Relaxed crystal structures

AgPdZr2F11 (C2/m), relaxed in r2SCAN:
{"group": "C2/m", "cell": {"a": 9.461, "b": 6.992, "c": 7.842, "beta": 116.26}, "sites": [["Ag", "2a", 0, 0, 0], ["Pd", "2c", 0, 0, 0.5], ["Zr", "4i", 0.4932, 0, 0.7638], ["F", "2d", 0, 0.5, 0.5], ["F", "4g", 0, 0.3362, 0], ["F", "4i", 0.2555, 0, 0.6538], ["F", "4i", 0.2766, 0, 0.1077], ["F", "8j", 0.0171, 0.2151, 0.308]]}

CdScZrF9 (P3m1), relaxed in r2SCAN:
{"group": "P3m1", "cell": {"a": 5.862, "c": 7.313}, "sites": [["Cd", "1a", 0, 0, 0], ["Zr", "1c", "2/3", "1/3", 0.3482], ["Sc", "1b", "1/3", "2/3", 0.6816], ["F", "3d", 0.8276, 0.1724, 0.1935], ["F", "3d", 0.5003, 0.4997, 0.5066], ["F", "3d", 0.1726, 0.8274, 0.824]]}

LuZrF6 (Fm-3m), relaxed in r2SCAN:
{"group": "Fm-3m", "cell": {"a": 8.516}, "sites": [["Zr", "4a", 0, 0, 0], ["Lu", "4b", 0.5, 0.5, 0.5], ["F", "24e", 0.2496, 0, 0]]}

MnScZrF9 (P3m1), relaxed in r2SCAN:
{"group": "P3m1", "cell": {"a": 5.78, "c": 7.11}, "sites": [["Mn", "1a", 0, 0, 0], ["Zr", "1c", "2/3", "1/3", 0.3423], ["Sc", "1b", "1/3", "2/3", 0.6916], ["F", "3d", 0.8313, 0.1687, 0.186], ["F", "3d", 0.5001, 0.4999, 0.5093], ["F", "3d", 0.1691, 0.8309, 0.8373]]}

MnInZrF9 (P3m1), relaxed in r2SCAN:
{"group": "P3m1", "cell": {"a": 5.838, "c": 7.15}, "sites": [["Mn", "1a", 0, 0, 0], ["Zr", "1c", "2/3", "1/3", 0.336], ["In", "1b", "1/3", "2/3", 0.6855], ["F", "3d", 0.8308, 0.1692, 0.1843], ["F", "3d", 0.5013, 0.4987, 0.5033], ["F", "3d", 0.165, 0.835, 0.8381]]}

MnZrF6 (P63/mmc), relaxed in r2SCAN:
{"group": "P6_3/mmc", "cell": {"a": 5.655, "c": 10.071}, "sites": [["Zr", "2a", 0, 0, 0], ["Mn", "2c", "1/3", "2/3", 0.25], ["F", "12k", 0.1675, 0.335, 0.1159]]}

MnScZrF9 (P3m1), relaxed in PBEsol:
{"group": "P3m1", "cell": {"a": 5.766, "c": 7.092}, "sites": [["Mn", "1a", 0, 0, 0], ["Zr", "1c", "2/3", "1/3", 0.3429], ["Sc", "1b", "1/3", "2/3", 0.6927], ["F", "3d", 0.8313, 0.1687, 0.1865], ["F", "3d", 0.5003, 0.4997, 0.5103], ["F", "3d", 0.1691, 0.8309, 0.8385]]}

ScF3 (R-3c), relaxed in r2SCAN:
{"group": "R-3c", "cell": {"a": 5.637, "c": 13.965}, "sites": [["Sc", "6b", 0, 0, 0], ["F", "18e", 0.4563, 0, 0.25]]}
